Relaxed surfaces of Y5Cu4Bi3 (P-3m1)

Miller indices refer to the conventional cell with roughly a = 4.4 Å, c = 17.8 Å. A slab's termination, or an adsorbate's site, needn't be the most stable one. Unless it was free, the lattice is the bulk crystal's, which may come from another functional.

A (01-14) slab (12 Bi, 16 Cu and 20 Y atoms), relaxed in r2SCAN:
48
Lattice="4.3837 0 0 0 23.452 0 0 0 25.2541" pbc="T T F"
Bi 0 23.326 7.766
Y 2.192 2.085 8.085
Cu 0 4.27 8.093
Bi 2.192 9.354 8.052
Bi 0 18.825 8.082
Cu 2.192 13.75 8.158
Y 2.192 21.07 8.245
Y 0 11.584 8.288
Cu 2.192 4.999 8.841
Y 0 7.227 8.8
Cu 0 14.48 8.929
Y 2.192 16.744 8.882
Cu 2.192 6.575 10.733
Cu 0 16.067 10.813
Y 0 4.435 10.855
Y 2.192 13.869 10.879
Y 0 23.418 11.028
Bi 2.192 2.201 11.11
Bi 0 11.619 11.324
Bi 2.192 21.187 11.296
Y 2.192 9.393 11.374
Y 0 18.938 11.417
Cu 0 7.306 11.725
Cu 2.192 16.769 11.798
Cu 0 9.141 13.456
Cu 2.192 18.604 13.529
Y 2.192 6.972 13.837
Bi 2.192 14.291 13.93
Y 0 16.517 13.88
Bi 0 4.723 13.958
Bi 0 0.257 14.144
Y 2.192 2.492 14.226
Cu 2.192 9.844 14.441
Y 0 12.041 14.375
Y 2.192 21.475 14.399
Cu 0 19.335 14.521
Cu 2.192 11.43 16.325
Y 0 9.166 16.372
Cu 0 20.911 16.413
Y 2.192 18.683 16.454
Y 0 4.84 17.009
Y 2.192 14.326 16.966
Cu 0 12.16 17.096
Y 0 0.373 17.17
Bi 2.192 7.085 17.172
Bi 0 16.556 17.202
Cu 2.192 21.64 17.161
Bi 2.192 2.584 17.488

A (01-13) slab (24 Bi, 32 Cu and 40 Y atoms), relaxed in r2SCAN:
96
Lattice="4.3837 0 0 0 42.3843 0 0 0 28.2516" pbc="T T F"
Bi 2.192 9.891 7.615
Y 0 7.797 8.213
Y 0 12.05 8.175
Cu 0 35.469 8.186
Cu 2.192 14.142 8.396
Bi 0 19.066 8.941
Bi 2.192 40.218 8.877
Bi 2.192 2.279 9.132
Bi 0 23.538 9.125
Cu 2.192 35.802 9.144
Y 0 0.032 9.294
Cu 0 14.754 9.258
Y 2.192 21.257 9.339
Y 0 38.062 9.309
Y 2.192 16.94 9.498
Y 0 4.447 9.61
Y 2.192 25.671 9.709
Cu 2.192 6.624 9.757
Cu 0 27.791 9.981
Bi 2.192 32.783 10.426
Cu 2.192 28.425 10.807
Cu 0 7.169 10.912
Y 0 30.618 10.936
Y 0 34.988 10.944
Y 2.192 9.365 10.965
Y 2.192 13.837 11.127
Cu 2.192 37.214 11.117
Bi 0 11.57 11.167
Cu 0 16.004 11.358
Cu 0 37.77 12.169
Y 2.192 39.978 12.216
Y 0 18.735 12.316
Bi 0 42.221 12.326
Y 2.192 2.074 12.385
Cu 2.192 16.552 12.409
Bi 2.192 20.991 12.373
Y 0 23.221 12.387
Bi 0 4.311 12.688
Bi 2.192 25.426 12.731
Y 2.192 6.548 12.846
Y 0 27.669 12.773
Cu 2.192 29.815 12.832
Cu 0 8.715 12.934
Y 2.192 32.533 13.785
Cu 0 30.426 13.875
Cu 2.192 9.3 14.031
Bi 0 34.771 14.026
Y 2.192 37.05 14.014
Y 0 11.455 14.238
Bi 2.192 13.734 14.226
Cu 0 39.205 14.221
Cu 2.192 18.079 14.377
Y 0 15.972 14.467
Cu 2.192 39.791 15.317
Cu 0 18.69 15.42
Y 0 41.957 15.406
Y 2.192 20.836 15.479
Bi 0 23.079 15.52
Bi 2.192 1.81 15.563
Cu 0 31.953 15.842
Y 0 4.047 15.867
Bi 2.192 6.284 15.926
Y 2.192 25.284 15.864
Bi 0 27.514 15.879
Y 2.192 29.77 15.936
Y 0 8.527 16.035
Cu 2.192 10.735 16.082
Cu 2.192 32.501 16.893
Cu 0 11.291 17.134
Y 0 34.668 17.125
Bi 2.192 36.935 17.084
Y 2.192 13.517 17.308
Y 2.192 17.887 17.316
Y 0 39.14 17.287
Cu 2.192 41.336 17.339
Cu 0 20.08 17.444
Bi 0 15.723 17.826
Cu 2.192 20.714 18.27
Y 0 22.834 18.543
Cu 0 41.881 18.494
Y 2.192 1.674 18.641
Y 0 31.565 18.754
Y 2.192 10.443 18.942
Y 0 27.248 18.913
Y 2.192 6.088 18.958
Cu 2.192 33.751 18.993
Bi 0 3.842 19.119
Cu 0 12.703 19.108
Bi 2.192 24.967 19.126
Bi 2.192 29.439 19.311
Bi 0 8.287 19.375
Cu 0 34.363 19.855
Y 2.192 40.708 20.038
Cu 2.192 13.036 20.065
Y 2.192 36.455 20.077
Bi 0 38.614 20.637

A (01-12) slab (9 Bi, 12 Cu and 15 Y atoms), relaxed in r2SCAN:
36
Lattice="4.3837 0 0 0 19.4177 0 0 0 25.0123" pbc="T T F"
Cu 0 11.431 7.958
Bi 0 15.797 8.223
Cu 0 3.85 8.446
Y 2.192 13.624 8.535
Bi 0 8.23 8.647
Y 2.192 6.038 8.979
Y 2.192 17.872 9.016
Bi 0 0.686 9.212
Y 2.192 10.261 9.508
Y 2.192 2.708 10.018
Cu 0 12.382 10.12
Cu 0 4.868 10.579
Cu 2.192 12.789 11.229
Y 0 15.001 11.483
Cu 2.192 5.296 11.685
Y 0 7.487 11.943
Bi 2.192 17.222 11.989
Y 0 0 12.506
Bi 2.192 9.709 12.506
Bi 2.192 2.196 13.024
Y 0 11.931 13.07
Cu 2.192 14.121 13.328
Y 0 4.417 13.529
Cu 2.192 6.629 13.784
Cu 0 14.55 14.434
Cu 0 7.035 14.892
Y 2.192 16.709 14.995
Y 2.192 9.157 15.505
Bi 0 18.731 15.8
Y 2.192 1.546 15.996
Y 2.192 13.38 16.033
Bi 0 11.188 16.365
Y 2.192 5.794 16.477
Cu 0 15.568 16.566
Bi 0 3.621 16.79
Cu 0 7.987 17.054

A (01-11) slab (9 Bi, 12 Cu and 15 Y atoms), relaxed in r2SCAN with the first 15 atoms held:
36
Lattice="4.3837 0 0 -2.1918 18.2705 0 0 0 28.2777" pbc="T T F"
Cu 2.192 6.122 11.939
Y 0 11.603 12.069
Bi 2.192 16.984 12.219
Cu 2.192 13.573 12.944
Y 2.192 0.789 13.072
Cu 0 6.275 13.201
Bi 0 2.864 13.925
Y 2.192 8.245 14.076
Cu 0 13.726 14.205
Y 2.192 4.925 14.781
Bi 0 10.318 14.929
Y 2.192 15.712 15.077
Cu 0 6.911 15.653
Y 2.192 12.391 15.782
Bi 0 17.773 15.933
Y 2.192 14.307 8.206
Bi 0 16.449 8.178
Y 0 0.034 9.464
Cu 0 12.852 9.465
Bi 2.192 2.16 10.062
Cu 2.192 12.868 10.573
Bi 2.192 9.862 10.709
Y 0 7.69 10.854
Y 0 4.097 11.134
Y 0 14.973 11.287
Cu 0 14.409 16.57
Y 0 1.604 16.684
Cu 2.192 7.079 16.788
Y 0 9.061 17.746
Cu 2.192 14.401 17.673
Bi 2.192 3.493 17.841
Y 0 5.642 18.216
Bi 2.192 10.922 19.021
Y 0 13.073 18.999
Cu 2.192 7.678 19.147
Cu 0 7.669 20.17
